Relaxed point defects in ZnSiSbP (I212121)

Each is one defect in a periodic cell, named by the atoms that it adds and removes. Nearby atoms may have rearranged, and its site needn't be the most stable one. Unless it was free, the lattice is the bulk crystal's, which may come from another functional.

One Si vacancy (P16Sb16Si15Zn16, net moment 1.2 μB), relaxed in r2SCAN:
63
Lattice="0 11.5083 0 0 -5.7541 11.2617 11.3133 5.7541 0" pbc="T T T"
P 1.453 8.756 0.046
P 4.235 11.388 0.002
P 9.859 11.372 0.044
Si 8.477 4.297 1.25
Zn 5.619 7.201 1.161
Zn 11.312 7.186 1.185
Zn 5.702 12.931 1.151
Zn 11.305 12.944 1.207
Si 2.835 4.321 1.255
Si 8.478 10.03 1.302
Si 2.827 10.102 1.308
Sb 4.297 2.877 2.754
Sb 7.028 5.748 2.755
Sb 1.424 5.767 2.828
Sb 4.248 8.633 2.829
Sb 7.06 11.497 2.826
Sb 9.893 14.374 2.828
Sb 1.41 0.037 2.86
Sb 9.881 8.571 2.85
Si 2.861 1.515 4.369
Zn 0.03 4.258 4.437
Zn 5.66 4.316 4.419
Si 8.463 7.087 4.394
Si 2.809 7.229 4.408
Si 8.498 12.91 4.397
Zn 11.217 4.397 4.475
Zn 5.656 10.066 4.473
P 4.221 0.137 5.639
P 7.042 2.698 5.622
P 1.591 2.909 5.574
P 4.277 5.935 5.624
P 1.355 8.543 5.648
P 7.09 8.487 5.633
P 9.943 11.598 5.65
P 9.775 5.82 5.673
Zn 2.648 -1.243 6.833
Zn 8.399 4.299 6.789
Zn 2.938 4.351 6.82
Zn 8.655 9.867 6.828
Si 5.704 1.364 6.911
Si 5.615 7.268 6.916
Si 11.312 12.945 6.934
Sb 7.193 -0.109 8.433
Sb 1.058 0.387 8.394
Sb 7.026 5.783 8.447
Sb 10.277 8.215 8.356
Sb 4.117 8.734 8.433
Sb 4.285 2.832 8.454
Sb 9.88 2.916 8.456
Sb 1.422 5.71 8.462
Si 5.658 -1.445 9.978
Si 0.006 4.204 9.991
Si 5.654 4.315 10.015
Si 11.299 4.404 9.999
Zn 8.534 7.195 10.024
Zn 2.793 1.424 10.051
Zn 8.521 1.418 10.065
Zn 2.792 7.205 10.066
P 9.922 -0.186 11.245
P 4.228 -0.12 11.223
P 7.095 8.735 11.208
P 1.392 -2.706 11.25
P 7.071 2.99 11.26
